Relaxed structures: amorphous SiO2/HfO2 with an oxide layer of 75% Ho and 25% Ga

Each slab has the added oxide between SiO2 below and HfO2 above. Learned potentials melted, quenched and relaxed it. DFT then relaxed only its middle, for up to 12 steps.

A slab (Ga2Hf24Ho6O108Si24), relaxed in r2SCAN:
164
Lattice="10.5 0 0 0 10.5 0 0 0 29" pbc="T T F"
O 4.016 4.548 5.297
O 1.372 5.433 5.416
O 9.2 5.596 5.369
O 5.059 8.904 5.377
O 6.581 5.103 5.503
O 3.246 7.139 5.476
O 7.426 7.683 5.542
O 7.062 10.428 5.615
O 5.934 2.507 5.66
O 8.515 2.015 5.764
O 2.529 9.743 5.755
O 0.161 3.307 5.936
Si 2.9 5.617 5.884
Si 5.436 4.038 5.968
Si 7.759 6.128 5.951
Si 3.629 8.592 6.048
Si 6.535 8.962 6.043
O 0.315 0.647 6.066
Si 0.003 4.905 6.09
Si 7.073 1.446 6.194
Si 9.963 1.967 6.466
Si 1.467 10.311 6.839
O 2.956 5.472 7.509
O 5.168 4.098 7.583
O 7.894 6.068 7.562
O 0.84 8.974 7.558
O 10.377 5.223 7.689
O 3.792 8.636 7.684
O 6.391 8.9 7.682
O 7.075 1.338 7.813
O 2.117 0.875 7.913
O 5.305 6.587 8.043
O 9.82 1.981 8.086
Si 4.356 5.309 8.307
O 4.625 1.343 8.392
Si 5.158 8.145 8.425
Si 9.157 5.873 8.541
O 9.146 10.013 8.692
Si 10.301 8.889 8.841
O 9.726 7.35 8.972
Si 8.62 1.01 9.102
Si 3.122 1.262 9.11
Si 6.055 1.604 9.198
Ho 1.57 4.473 9.49
O 2.674 2.72 9.64
O 9 4.74 9.667
O 3.794 5.401 9.813
O 7.129 0.597 9.912
O 5.967 2.945 10.022
O 5.375 8.291 10.005
O 2.997 0.053 10.222
O 0.615 9.312 10.154
O 9.111 1.938 10.358
O 2.71 7.866 10.439
Si 9.268 3.518 10.774
O 6.621 5.967 10.752
Si 2.082 9.331 10.83
O 0.364 3.641 10.979
Si 3.276 6.48 11.062
Si 5.989 7.33 11.222
O 2.05 5.528 11.445
Ho 6.046 4.126 11.87
O 8.299 3.638 12.022
O 4.552 6.814 11.986
O 6.931 8.249 12.138
O 1.832 9.441 12.412
Ho 1.966 3.496 12.582
O 4.08 3.59 12.729
O 2.412 1.425 13.048
O 6.406 2.442 13.442
O 8.163 10.262 13.417
Ho 8.522 1.857 13.473
Si 7.68 8.755 13.511
O 0.027 2.994 13.726
Si 2.14 10.445 13.672
O 8.916 7.706 13.882
Ho 4.385 1.774 14.096
O 6.679 5.255 14.052
O 3.621 10.047 14.237
O 1.86 4.664 14.617
O 6.496 8.485 14.65
O 0.997 0.03 14.825
O 9.758 5.269 14.779
Ga 6.58 3.651 14.901
Si 0.31 4.049 14.924
Ga 6.375 6.676 15.126
Si 9.454 6.824 15.15
O 7.998 2.672 15.514
O 4.81 3.666 15.518
O 4.562 6.779 15.481
Hf 3.391 5.194 15.883
O 0.296 7.324 15.896
Ho 4.685 9.233 15.942
O 5.381 0.907 16.027
O 2.938 1.688 16.028
O 8.101 6.833 16.129
O 0.494 3.16 16.247
Hf 1.041 1.274 16.44
O 9.582 0.968 17.218
Hf 4.512 2.269 17.21
O 2.742 9.079 17.346
O 3.145 3.868 17.446
O 2.645 6.287 17.414
Hf 8.255 2.534 17.534
O 9.134 4.286 17.48
O 6.28 9.084 17.552
O 6.304 3.235 17.714
Hf 1.129 7.773 17.656
O 6.095 6.263 17.836
O 9.63 8.637 17.812
Hf 7.651 7.625 18.011
O 1.247 0.758 18.419
O 4.43 0.944 18.754
O 7.815 0.948 18.931
Hf 9.66 10.274 18.919
Hf 2.545 4.912 19.048
O 0.771 6.277 18.97
Hf 6.378 4.794 19.093
Hf 2.808 10.097 19.121
Hf 9.734 4.981 19.184
Hf 6.173 10.261 19.168
O 8.146 6.231 19.349
O 1.077 8.963 19.535
O 8.059 3.609 19.632
O 0.995 3.77 19.571
O 4.473 4.17 19.607
O 7.885 9.004 19.618
O 4.5 9.032 19.678
O 2.742 4.937 21.245
O 6.244 4.938 21.245
O 9.742 4.937 21.244
O 2.741 10.19 21.257
O 6.244 10.188 21.255
O 9.74 10.189 21.26
O 2.742 2.409 21.444
O 6.24 2.41 21.445
O 9.74 2.41 21.446
O 2.742 7.663 21.449
O 6.241 7.662 21.448
O 9.742 7.662 21.45
Hf 0.992 3.523 21.726
Hf 4.491 3.523 21.729
Hf 7.99 3.524 21.727
Hf 0.992 8.777 21.742
Hf 4.492 8.775 21.739
Hf 7.991 8.776 21.74
Hf 2.741 0.94 22.839
Hf 6.241 0.938 22.838
Hf 9.74 0.942 22.84
Hf 2.741 6.185 22.831
Hf 6.241 6.185 22.831
Hf 9.741 6.184 22.831
O 0.991 4.889 23.201
O 4.492 4.889 23.202
O 7.994 4.89 23.201
O 0.992 10.143 23.216
O 4.495 10.141 23.213
O 7.989 10.143 23.216
O 0.992 2.085 23.256
O 4.49 2.083 23.259
O 7.989 2.085 23.257
O 0.992 7.329 23.26
O 4.49 7.329 23.261
O 7.989 7.33 23.26

A slab (Ga2Hf24Ho6O108Si24), relaxed in r2SCAN:
164
Lattice="10.5 0 0 0 10.5 0 0 0 29" pbc="T T F"
O 6.726 3.791 5.104
O 4.233 2.712 5.174
O 1.91 1.123 5.563
O 9.252 4.657 5.6
Si 5.255 3.833 5.789
O 4.84 5.424 5.768
O 0.233 6.815 5.917
O 0.331 9.541 5.939
Si 3.357 1.663 6.09
Si 7.985 3.82 6.132
O 4.16 0.255 6.318
O 8.543 8.26 6.393
O 8.288 2.269 6.451
Si 10.364 5.351 6.556
Si 10.164 8.204 6.552
Si 1.011 0.326 6.665
O 1.026 4.237 6.698
O 6.202 9.382 6.792
O 4.175 7.852 6.924
Si 4.406 6.244 7.134
Si 4.647 9.438 7.171
O 10.489 1.35 7.37
O 2.946 2.609 7.371
O 5.408 3.419 7.386
Si 7.622 9.087 7.446
O 7.623 4.59 7.522
O 3.037 5.492 7.524
Si 8.918 1.454 7.689
Si 2.288 4.052 7.699
O 8.337 10.475 7.782
O 1.908 10.267 7.889
O 9.9 5.67 8.088
O 10.433 8.205 8.166
O 5.475 5.844 8.342
Si 6.268 4.406 8.375
O 4.267 9.809 8.712
O 7.386 8.302 8.831
O 8.599 2.178 9.086
Si 10.288 6.881 9.094
Si 2.828 10.419 9.213
O 2.092 4.17 9.315
O 6.631 3.774 9.815
O 1.234 6.653 9.778
O 2.832 1.448 9.86
O 9.088 6.933 10.183
Si 7.718 2.676 10.323
Si 7.587 7.553 10.253
Si 2.126 5.429 10.367
O 6.392 6.489 10.565
O 2.16 9.854 10.633
O 3.612 6.025 10.799
O 6.892 1.518 11.106
Si 2.083 0.914 11.238
O 8.878 3.135 11.372
O 0.546 1.427 11.479
Si 5.072 6.318 11.542
O 7.551 8.557 11.523
O 1.236 4.819 11.575
Si 9.812 2.139 12.266
O 5.154 7.757 12.383
O 5.335 5.056 12.488
O 2.951 1.236 12.557
Si 7.142 1.13 12.675
Si 6.511 8.61 12.785
O 8.809 0.967 12.875
O 6.349 10.246 12.982
Si 1.027 4.426 13.112
O 10.425 3.146 13.399
O 2.389 3.665 13.529
O 6.779 2.372 13.642
Ga 5.573 3.846 13.745
Si 2.91 2.173 13.914
O 0.569 5.616 14.017
O 7.162 8.048 14.157
O 4.389 2.554 14.439
O 1.895 1.463 14.946
O 0.428 8.573 15.246
Ho 8.783 9.369 15.212
O 6.131 4.47 15.37
O 6.996 0.131 15.765
Ho 0.393 2.917 15.91
Ho 6.103 2.179 16.022
Ho 0.429 6.352 15.975
Ho 6.673 6.494 15.967
O 9.866 0.768 16.193
Ho 1.314 10.158 16.178
O 4.367 0.661 16.338
O 1.928 4.435 16.305
O 9.499 4.54 16.276
O 8.704 7.571 16.327
O 5.023 7.967 16.313
Ga 5.512 9.719 16.31
O 7.686 2.537 17.737
Hf 3.284 4.397 17.723
O 2.351 6.459 17.751
O 2.392 2.378 17.866
O 4.954 2.749 17.919
O 4.873 5.907 17.946
O 2.64 9.593 17.883
O 7.591 6.045 17.963
O 10.468 9.506 18.017
O 10.266 2.659 18.06
O 7.943 9.611 18.059
Hf 9.034 0.871 18.224
Hf 8.992 4.378 18.248
O 10.23 6.165 18.16
O 5.178 9.639 18.234
Hf 3.785 0.917 18.337
Hf 3.858 7.794 18.252
Hf 8.925 7.826 18.394
O 2.264 4.41 19.443
Hf 6.328 2.677 19.533
Hf 1.15 2.583 19.563
Hf 6.234 5.958 19.563
Hf 1.174 6.188 19.575
Hf 1.231 9.565 19.596
Hf 6.566 9.65 19.648
O 7.55 0.944 19.728
O 7.544 4.29 19.729
O 2.292 0.817 19.816
O 7.489 7.8 19.804
O 2.354 7.874 19.81
O 10.25 0.862 19.928
O 5.012 0.961 19.998
O 10.281 4.346 19.99
O 4.975 7.712 19.955
O 10.278 7.876 20.038
O 5.039 4.32 20.08
O 0.911 2.605 21.681
O 6.16 2.607 21.68
O 0.908 6.095 21.682
O 6.159 6.098 21.682
O 0.906 9.596 21.678
O 6.156 9.601 21.677
O 3.633 2.598 21.881
O 8.882 2.599 21.875
O 3.631 6.095 21.882
O 8.881 6.098 21.878
O 3.628 9.593 21.875
O 8.88 9.599 21.869
Hf 4.742 0.845 22.163
Hf 9.994 0.849 22.161
Hf 4.747 4.347 22.169
Hf 9.997 4.348 22.165
Hf 4.742 7.845 22.165
Hf 9.993 7.848 22.162
Hf 2.158 2.595 23.268
Hf 7.409 2.597 23.265
Hf 2.157 6.093 23.27
Hf 7.408 6.098 23.267
Hf 2.156 9.591 23.266
Hf 7.408 9.598 23.261
O 0.86 0.849 23.635
O 6.111 0.851 23.634
O 0.864 4.348 23.643
O 6.114 4.351 23.644
O 0.86 7.845 23.637
O 6.112 7.852 23.636
O 3.301 0.84 23.688
O 8.553 0.845 23.686
O 3.306 4.343 23.694
O 8.556 4.346 23.688
O 3.301 7.845 23.692
O 8.553 7.851 23.687

A slab (Ga2Hf24Ho6O108Si24), relaxed in r2SCAN:
164
Lattice="10.5 0 0 0 10.5 0 0 0 29" pbc="T T F"
O 2.177 1.953 5.018
O 4.917 3.121 5.28
O 10.025 1.533 5.436
O 7.594 2.522 5.532
O 1.139 9.95 5.538
O 7.888 10.375 5.665
Si 1.027 1.058 5.796
Si 3.613 2.255 5.791
O 4.228 0.771 5.965
Si 8.544 1.323 6.081
Si 6.32 3.353 6.117
O 6.665 4.953 6.125
O 7.317 7.693 6.062
O 0.892 7.412 6.277
O 9.104 5.886 6.398
O 3.289 8.769 6.416
O 0.946 4.78 6.619
Si 1.653 8.799 6.585
Si 7.544 6.204 6.705
Si 7.343 9.203 6.665
Si 0.102 6.146 6.927
Si 4.272 9.977 6.935
O 3.107 3.1 7.091
O 5.803 9.532 7.057
O 1.308 1.248 7.402
O 6.145 2.661 7.596
Si 2.081 4.221 7.627
O 8.712 1.345 7.726
O 8.376 9.32 7.945
O 3.034 5.487 7.982
O 1.35 9.315 8.127
O 3.615 0.023 8.32
O 7.179 6.339 8.284
Si 2.012 0.276 8.513
O 10.498 6.438 8.506
Si 8.544 0.18 8.849
O 5.308 4.561 8.802
Si 6.226 3.278 9.052
O 1.535 3.828 9.149
Si 4.183 5.622 9.071
O 4.775 7.102 9.09
O 7.767 3.606 9.373
Si 6.374 7.058 9.594
O 7.284 0.573 9.745
O 9.89 10.329 9.74
O 1.953 0.828 10.024
Si 10.215 6.401 10.106
O 6.676 8.542 10.132
O 5.525 2.418 10.235
Si 1.959 4.547 10.536
O 3.51 5.116 10.515
O 9.173 5.318 10.672
O 1.2 6.001 10.744
Ga 6.025 10.148 10.703
Si 8.503 3.813 10.802
O 6.408 6.035 10.816
O 9.916 7.85 10.774
Si 10.38 9.404 10.991
O 4.199 10.121 11.094
O 9.632 2.768 11.182
O 1.594 9.148 11.238
Si 2.658 10.492 11.26
Si 6.02 2.435 11.794
O 7.248 3.535 11.886
O 1.731 3.653 11.877
O 6.368 0.9 12.283
O 9.93 10.152 12.326
Ho 5.203 5.378 12.406
O 2.301 0.828 12.593
O 4.791 3.048 12.637
Ho 0.143 1.684 12.655
Ho 2.159 7.284 12.703
O 4.364 7.672 12.963
O 3.187 5.393 13.262
Si 1.929 4.411 13.373
O 0.767 5.551 13.411
O 6.463 5.243 14.005
Ho 3.878 1.575 14.071
Si 4.875 8.496 14.28
O 6.345 9.1 14.319
Ho 7.391 0.527 14.391
O 9.351 1.717 14.37
O 2.107 3.135 14.384
O 3.775 9.772 14.549
O 9.103 4.357 14.649
O 1.279 8.013 14.59
O 5.866 1.865 14.93
Si 7.625 4.943 14.976
Ho 10.211 6.366 15.149
O 4.258 7.587 15.575
O 8.003 6.309 15.797
Hf 2.564 8.761 15.883
Hf 9.287 2.757 16.114
O 4.243 4.289 16.145
O 1.06 4.957 16.087
O 7.217 3.911 16.225
O 3.746 1.741 16.406
O 7.946 1.309 16.472
Ga 5.59 2.942 16.454
Hf 2.413 3.327 16.629
O 0.654 2.105 16.654
Hf 4.298 6.018 17.335
O 10.086 7.23 17.266
O 2.49 7.363 17.343
O 2.331 10.087 17.443
O 6.057 7.279 17.489
O 9.357 4.556 17.604
Hf 7.507 5.629 17.704
O 9.525 10.154 17.829
O 5.903 10.248 17.857
Hf 0.601 5.477 17.98
O 2.574 4.768 18.096
O 5.761 4.899 18.198
Hf 4.183 0.863 18.301
O 5.809 2.25 18.259
Hf 7.731 0.684 18.372
Hf 0.603 0.887 18.404
O 9.393 2.107 18.615
O 2.429 2.172 18.584
Hf 9.573 8.372 18.932
Hf 5.888 8.497 19.018
Hf 2.432 8.41 19.1
O 8.031 6.752 19.25
O 4.148 6.889 19.26
O 7.736 9.321 19.331
O 4.081 9.529 19.342
O 0.78 6.925 19.374
O 0.771 9.517 19.455
O 0.643 4.256 19.91
O 7.721 4.169 20.043
O 4.263 1.597 20.297
O 7.59 1.599 20.317
O 4.198 4.126 20.259
O 0.683 1.689 20.369
Hf 9.423 3.14 20.495
Hf 2.466 3.193 20.498
Hf 5.948 3.19 20.471
O 2.455 7.639 20.98
O 5.957 7.638 20.974
O 9.469 7.634 20.979
Hf 0.727 6.101 21.178
Hf 4.227 6.104 21.177
Hf 7.732 6.102 21.176
O 5.965 10.21 21.645
O 2.476 5.115 21.675
O 5.977 5.118 21.674
O 9.476 5.111 21.684
O 2.46 10.209 21.656
O 9.46 10.205 21.659
Hf 0.706 0.807 22.204
Hf 4.207 0.81 22.194
Hf 7.708 0.809 22.205
O 2.466 2.146 22.359
O 5.964 2.145 22.361
O 9.467 2.142 22.377
Hf 2.463 8.541 22.785
Hf 5.964 8.546 22.78
Hf 9.466 8.538 22.787
O 0.717 7.287 22.924
O 4.216 7.291 22.917
O 7.717 7.293 22.915
O 0.712 9.727 23.505
O 4.219 9.732 23.497
O 7.706 9.73 23.505

A slab (Ga2Hf24Ho6O108Si24), relaxed in r2SCAN:
164
Lattice="10.5 0 0 0 10.5 0 0 0 29" pbc="T T F"
O 7.251 0.693 5.232
O 4.544 0.043 5.315
O 0.292 7.362 5.263
O 9.718 9.804 5.348
O 1.915 9.595 5.387
O 3.735 7.748 5.457
O 5.562 2.706 5.705
O 0.119 4.393 5.68
Si 0.486 8.895 5.832
Si 3.477 9.357 5.838
Si 5.759 1.071 5.869
Si 8.717 0.44 5.963
O 9.642 1.796 5.962
O 4.323 5.068 5.962
Si 0.344 5.976 6.159
Si 3.5 6.407 6.419
Si 5.507 4.121 6.577
O 1.92 6.02 6.636
Si 10.071 3.192 6.674
O 6.832 5.11 6.709
O 9.479 6.137 7.088
O 8.721 3.647 7.439
O 8.28 10.356 7.435
O 5.866 0.78 7.465
O 0.529 8.757 7.466
O 3.595 9.379 7.466
Si 8.234 5.179 7.576
O 4.152 6.838 7.846
O 0.654 3.058 7.89
O 6.113 8.684 7.851
O 5.189 3.599 8.085
Si 6.819 10.139 8.118
Si 4.563 8.34 8.27
O 0.574 0.648 8.462
Si 0.458 9.596 8.838
Si 1.188 2.106 9.043
O 7.92 5.759 9.01
O 2.775 2.494 9.178
Si 4.293 3.223 9.444
O 9.699 8.868 9.625
O 6.947 10.22 9.746
O 4.302 8.46 9.824
O 4.146 4.75 10.107
O 1.577 9.504 10.059
O 0.225 2.398 10.325
O 5.149 2.348 10.455
Si 8.011 5.525 10.576
O 8.541 4.018 10.904
O 6.525 5.897 11.083
Si 9.453 8.209 11.08
O 9.092 6.622 11.198
Si 4.97 5.425 11.327
Si 6.927 9.879 11.329
Si 9.723 3.016 11.438
Si 4.305 8.31 11.402
Si 1.548 9.408 11.685
O 8.273 9.057 11.77
O 4.218 6.79 11.894
O 5.678 8.981 11.851
O 0.359 8.235 11.971
O 2.755 2.655 12.105
O 3.033 8.966 12.111
O 6.794 0.673 12.271
O 9.113 1.822 12.312
O 0.183 3.976 12.344
O 1.188 0.139 12.601
Ho 4.977 2.394 12.629
O 4.981 4.565 12.645
Si 1.678 3.461 12.924
Si 7.854 1.479 13.334
O 2.061 4.963 13.418
O 6.926 2.708 13.673
Ho 0.417 6.303 13.73
Ga 1.999 0.741 14.114
O 3.843 0.93 14.316
O 1.277 2.517 14.288
Ho 3.941 5.562 14.38
O 8.363 0.448 14.466
O 4.14 3.472 14.648
O 2.192 7.397 14.595
O 10.27 5.003 15.334
O 9.837 7.795 15.256
Si 4.116 2.132 15.482
O 5.36 6.851 15.522
Ho 7.926 9.139 15.554
O 1.887 10.069 15.574
Ga 1.056 8.389 15.716
Ho 4.076 8.838 15.737
Hf 1.128 3.747 16.061
O 2.545 5.131 16.139
O 5.947 9.692 16.073
O 5.486 1.859 16.212
O 2.808 2.171 16.504
Ho 9.464 6.255 17.226
O 7.646 7.581 17.225
Hf 5.939 6.351 17.428
O 1.079 7.59 17.401
O 0.247 2.424 17.454
O 4.004 7.529 17.531
O 3.964 10.05 17.622
O 8.059 10.088 17.565
Hf 6.008 0.65 17.655
O 7.559 5.015 17.672
O 0.737 4.931 17.828
O 4.391 4.995 17.934
Hf 2.551 6.07 18.009
O 0.665 10.335 18.046
Hf 2.458 0.875 18.088
O 7.522 2.001 18.2
Hf 9.409 0.998 18.322
O 4.605 1.771 18.69
O 9.521 7.604 19.082
Hf 7.745 8.634 19.134
O 5.975 7.46 19.188
Hf 4.146 3.545 19.346
Hf 0.584 3.577 19.338
Hf 7.787 3.726 19.259
Hf 0.734 8.689 19.274
Hf 4.187 8.711 19.263
O 2.248 2.382 19.354
O 2.45 7.543 19.544
O 6.011 9.989 19.541
O 9.502 2.339 19.744
O 2.451 4.841 19.728
O 9.428 4.858 19.748
O 5.975 4.378 19.837
O 2.551 10.074 19.77
O 9.358 10.056 19.796
O 0.71 3.617 21.415
O 4.209 3.615 21.413
O 7.706 3.618 21.416
O 0.711 8.868 21.412
O 4.208 8.864 21.414
O 7.706 8.867 21.411
O 0.71 0.894 21.608
O 4.208 0.891 21.608
O 7.708 0.893 21.607
O 0.708 6.143 21.606
O 4.208 6.14 21.608
O 7.707 6.142 21.607
Hf 2.457 5.026 21.896
Hf 5.957 5.026 21.899
Hf 9.457 5.028 21.899
Hf 2.458 10.277 21.899
Hf 5.958 10.277 21.898
Hf 9.458 10.28 21.895
Hf 0.71 2.363 22.999
Hf 4.209 2.361 22.997
Hf 7.708 2.362 22.999
Hf 0.709 7.613 22.995
Hf 4.208 7.61 22.997
Hf 7.708 7.613 22.995
O 2.458 1.213 23.426
O 5.959 1.212 23.424
O 9.458 1.214 23.423
O 2.459 3.654 23.37
O 5.956 3.653 23.371
O 9.458 3.656 23.372
O 2.457 6.462 23.422
O 5.958 6.463 23.424
O 9.458 6.465 23.423
O 2.458 8.903 23.371
O 5.959 8.904 23.37
O 9.457 8.906 23.365

A slab (Ga2Hf24Ho6O108Si24), relaxed in r2SCAN:
164
Lattice="10.5 0 0 0 10.5 0 0 0 29" pbc="T T F"
O 6.674 5.241 5.18
O 9.338 4.465 5.321
O 5.724 2.921 5.424
O 8.583 6.984 5.41
O 5.652 0.36 5.554
O 3.814 4.537 5.635
O 7.84 9.416 5.648
O 0.932 2.723 5.697
O 0.122 8.522 5.652
Si 8.158 5.497 5.81
O 5.369 8.294 5.8
O 1.144 0.239 5.895
Si 5.435 4.437 5.879
O 3.397 1.702 5.987
O 3.029 6.829 6.016
Si 9.041 8.372 6.066
Si 5.002 1.686 6.17
Si 6.322 9.556 6.214
Si 0.051 3.935 6.274
Si 1.845 1.586 6.397
O 1.177 5.092 6.497
O 2.973 9.179 6.541
Si 1.333 9.261 6.498
Si 2.759 5.348 6.598
Si 4.019 7.942 6.632
O 5.596 4.886 7.441
O 8.157 5.403 7.437
O 5.412 1.902 7.715
O 9.838 3.473 7.669
O 8.956 8.503 7.688
O 6.14 9.698 7.832
O 1.737 1.59 8.017
O 4.577 7.365 8.069
O 0.969 8.95 8.055
O 3.217 5.222 8.181
Si 8.679 4.283 8.488
Si 4.744 5.787 8.494
O 9.903 0.354 8.75
Si 9.995 9.21 8.7
O 7.448 3.324 8.946
Si 6.184 2.308 9.085
Si 0.703 1.276 9.24
Si 5.883 9.948 9.386
O 6.62 0.857 9.71
O 4.271 9.903 9.791
O 9.32 4.754 9.902
O 5.343 5.781 9.984
O 10.479 2.415 10.109
O 9.827 8.51 10.142
O 1.832 0.558 10.185
O 6.67 8.83 10.242
O 5.337 2.989 10.259
Si 3.22 0.058 10.852
Si 9.617 3.518 10.952
Si 5.097 5.886 11.631
O 4.139 1.045 11.74
O 8.275 3.022 11.684
Ga 6.424 3.162 11.713
Si 9.731 8.568 11.745
Si 6.635 8.609 11.841
O 3.539 5.804 11.897
O 0.203 4.017 12.078
O 2.459 9.667 12.062
O 5.745 7.322 12.166
O 10.243 10.059 12.197
O 8.197 8.343 12.334
O 6.022 4.786 12.445
O 1.353 1.613 12.642
O 0.029 7.443 12.564
O 6.125 9.959 12.564
Si 1.202 0.006 12.755
Si 5.132 0.697 12.999
Ho 1.827 6.125 13.122
Si 0.87 3.049 13.239
O 5.995 2.078 13.25
O 1.943 4.027 13.924
O 4.266 0.195 14.247
O 3.244 7.491 14.151
O 1.286 10.077 14.33
O 10.29 2.743 14.406
Ho 9.215 7.221 14.511
Ga 3.061 9.359 14.528
Ho 6.865 3.61 14.914
O 0.395 6.13 14.899
O 8.127 5.441 15.284
Ho 10.072 0.833 15.564
O 8.818 9.191 15.572
O 8.122 2.003 15.737
O 5.47 5.444 15.718
Ho 0.698 4.218 15.885
Hf 4.059 6.89 15.924
O 3.279 8.835 16.24
O 2.604 5.544 16.401
O 1.487 2.059 16.5
O 6.19 7.769 16.551
Hf 7.054 5.857 16.96
O 6.813 3.774 17.22
Hf 7.576 9.092 17.17
O 6.835 0.417 17.646
O 9.463 0.536 17.619
O 9.596 3.678 17.56
O 8.559 7.295 17.716
Hf 8.028 2.171 17.753
O 4.117 0.501 17.861
O 4.045 3.76 17.898
Hf 2.775 2.048 18.01
O 3.813 7.155 18.051
Ho 2.718 9.266 18.214
Hf 2.716 5.338 18.388
O 0.657 8.797 18.616
O 0.836 5.947 18.785
O 1.688 3.588 18.892
O 6.307 5.73 18.922
O 1.696 0.665 19.002
O 6.441 8.925 19.087
Hf 5.488 0.395 19.289
Hf 9.896 7.352 19.267
Hf 10.341 0.158 19.374
O 6.63 2.198 19.383
Hf 5.403 3.793 19.361
Hf 10.3 4.006 19.38
Hf 5.26 7.398 19.487
O 9.403 2.111 19.769
O 4.106 2.112 19.897
O 9.095 5.548 19.945
O 4.031 9.108 19.926
O 9.072 9.123 19.947
O 3.983 5.503 19.967
O 5.181 0.329 21.539
O 10.433 0.338 21.543
O 5.175 3.832 21.534
O 10.427 3.846 21.54
O 5.183 7.327 21.542
O 10.435 7.352 21.551
O 2.652 0.336 21.735
O 7.902 0.336 21.739
O 2.646 3.835 21.727
O 7.899 3.842 21.734
O 2.653 7.338 21.738
O 7.905 7.34 21.746
Hf 3.763 2.086 22.016
Hf 9.012 2.091 22.02
Hf 3.766 5.585 22.017
Hf 9.017 5.59 22.03
Hf 3.768 9.086 22.022
Hf 9.021 9.091 22.034
Hf 1.179 0.339 23.128
Hf 6.428 0.334 23.127
Hf 1.178 3.839 23.123
Hf 6.424 3.835 23.122
Hf 1.184 7.34 23.134
Hf 6.429 7.333 23.13
O 2.322 2.09 23.546
O 5.127 2.086 23.492
O 7.569 2.087 23.545
O 10.378 2.098 23.494
O 2.328 5.585 23.545
O 5.131 5.578 23.495
O 10.386 5.594 23.503
O 5.133 9.082 23.5
O 10.384 9.098 23.514
O 7.574 5.583 23.555
O 2.328 9.091 23.551
O 7.574 9.087 23.556

A slab (Ga2Hf24Ho6O108Si24), relaxed in r2SCAN:
164
Lattice="10.5 0 0 0 10.5 0 0 0 29" pbc="T T F"
O 9.456 5.36 5.233
O 4.896 7.964 5.229
O 6.75 5.894 5.254
O 4.37 0.25 5.529
O 0.571 7.324 5.529
O 1.628 4.806 5.615
O 2.514 9.02 5.63
O 4.18 5.397 5.687
Si 5.356 6.507 5.848
O 6.089 2.103 5.996
O 3.513 2.834 5.974
Si 0.357 5.767 5.968
Si 4.083 9.208 5.953
O 0.042 10.028 5.983
Si 8.049 5.33 6.06
Si 1.043 8.726 6.19
Si 4.574 1.642 6.347
Si 3.06 4.377 6.288
O 7.927 3.803 6.568
O 8.487 1.21 6.765
Si 7.349 2.369 6.976
Si 9.803 0.37 7.187
O 8.207 6.273 7.38
O 5.62 6.753 7.43
O 4.476 9.098 7.534
O 0.142 5.611 7.589
O 1.114 8.47 7.782
O 0.369 1.413 7.892
O 2.906 4.525 7.911
O 4.504 1.344 7.952
O 9.441 9.755 8.316
Si 4.758 7.742 8.368
O 6.78 2.412 8.512
Si 9.351 6.058 8.494
O 3.315 7.041 8.534
Si 0.017 8.71 8.94
Si 5.406 1.761 9.203
Si 2.949 5.578 9.168
O 9.643 7.369 9.364
Si 0.709 1.55 9.488
O 9.288 4.804 9.497
O 5.641 8.228 9.646
O 2.097 0.9 9.827
O 0.771 3.117 9.935
O 1.454 5.634 9.925
O 5.441 0.366 10.067
O 4.701 2.866 10.074
Si 0.211 4.544 10.279
O 9.974 0.946 10.37
O 0.733 8.953 10.351
O 7.768 9.936 10.36
O 4 5.475 10.465
Si 6.215 9.523 10.494
Si 8.784 0.329 11.28
Ga 5.08 4.039 11.348
Ho 2.503 10.219 11.476
O 2.797 8.075 11.59
Ho 0.767 7.167 11.68
O 6.757 4.33 11.812
O 10.3 4.969 11.776
O 5.939 9.107 12.026
O 8.201 1.538 12.142
Ga 3.706 6.589 12.05
O 9.33 9.623 12.277
O 3.808 0.913 12.614
Ho 8.55 3.584 12.588
O 3.639 3.701 12.622
O 2.202 5.922 12.86
O 5.174 6.768 13.078
O 1.126 10.452 13.317
Si 3.892 2.264 13.408
Si 5.883 8.196 13.361
Si 10.233 9.648 13.598
O 0.299 2.98 13.727
O 0.154 8.041 13.793
O 5.403 2.48 13.987
Hf 1.802 4.33 14.023
O 7.332 7.957 14.084
O 2.65 2.391 14.483
O 5.092 9.103 14.475
O 7.625 4.058 14.569
O 0.304 5.578 14.69
Hf 0.739 1.418 14.944
O 9.634 10.408 14.88
Si 6.396 3.115 15.085
Si 0.415 7.098 15.167
Ho 7.666 6.228 15.469
Ho 6.917 9.765 15.713
O 6.838 1.823 15.947
O 2.804 4.595 15.862
O 1.799 7.53 15.889
O 5.535 4.243 15.96
Ho 3.518 9.222 15.966
O 9.557 7.349 16.088
O 2.21 0.454 16.18
O 10.207 2.296 16.395
O 6.562 7.731 16.602
Si 4.086 4.145 16.755
O 5.116 10.395 16.881
O 4.126 2.609 17.429
O 7.736 0.227 17.676
O 0.554 5.53 17.731
O 7.903 5.805 17.709
O 3.863 7.91 17.695
O 4.168 5.357 17.832
Hf 5.888 1.489 17.854
Hf 2.37 6.554 17.872
O 0.391 0.519 18.004
Hf 2.292 1.338 18.039
Hf 9.209 1.759 18.014
Hf 5.637 6.974 18.232
Hf 9.647 6.954 18.151
O 7.252 2.92 18.337
O 1.005 8.027 18.487
O 1.778 3.046 18.697
O 9.133 8.598 19.136
O 9.531 3.304 19.248
Hf 7.743 4.555 19.382
O 6.181 8.372 19.398
Hf 0.709 4.445 19.477
Hf 0.45 9.702 19.473
Hf 7.481 9.777 19.519
O 2.289 0.278 19.684
O 6.04 0.752 19.718
O 6.134 5.678 19.763
O 2.201 5.867 19.764
O 9.291 0.552 19.891
O 9.433 5.808 19.858
O 0.643 4.589 21.529
O 4.15 4.59 21.53
O 7.644 4.586 21.532
O 0.643 9.839 21.528
O 4.153 9.839 21.53
O 7.644 9.837 21.533
O 0.642 1.862 21.721
O 4.145 1.864 21.723
O 7.642 1.862 21.729
O 0.645 7.113 21.72
O 4.147 7.114 21.724
O 7.645 7.112 21.726
Hf 2.395 0.75 22.012
Hf 5.894 0.746 22.017
Hf 9.392 0.747 22.015
Hf 2.395 5.999 22.012
Hf 5.896 5.997 22.016
Hf 9.394 5.998 22.014
Hf 0.644 3.333 23.11
Hf 4.145 3.333 23.113
Hf 7.643 3.333 23.116
Hf 0.646 8.583 23.111
Hf 4.148 8.583 23.113
Hf 7.646 8.582 23.115
O 2.392 2.186 23.536
O 5.891 2.183 23.543
O 9.395 2.185 23.54
O 2.393 4.626 23.482
O 5.894 4.623 23.489
O 9.393 4.625 23.486
O 2.395 7.436 23.538
O 5.896 7.432 23.542
O 9.398 7.435 23.538
O 2.396 9.876 23.481
O 5.895 9.873 23.491
O 9.395 9.875 23.488
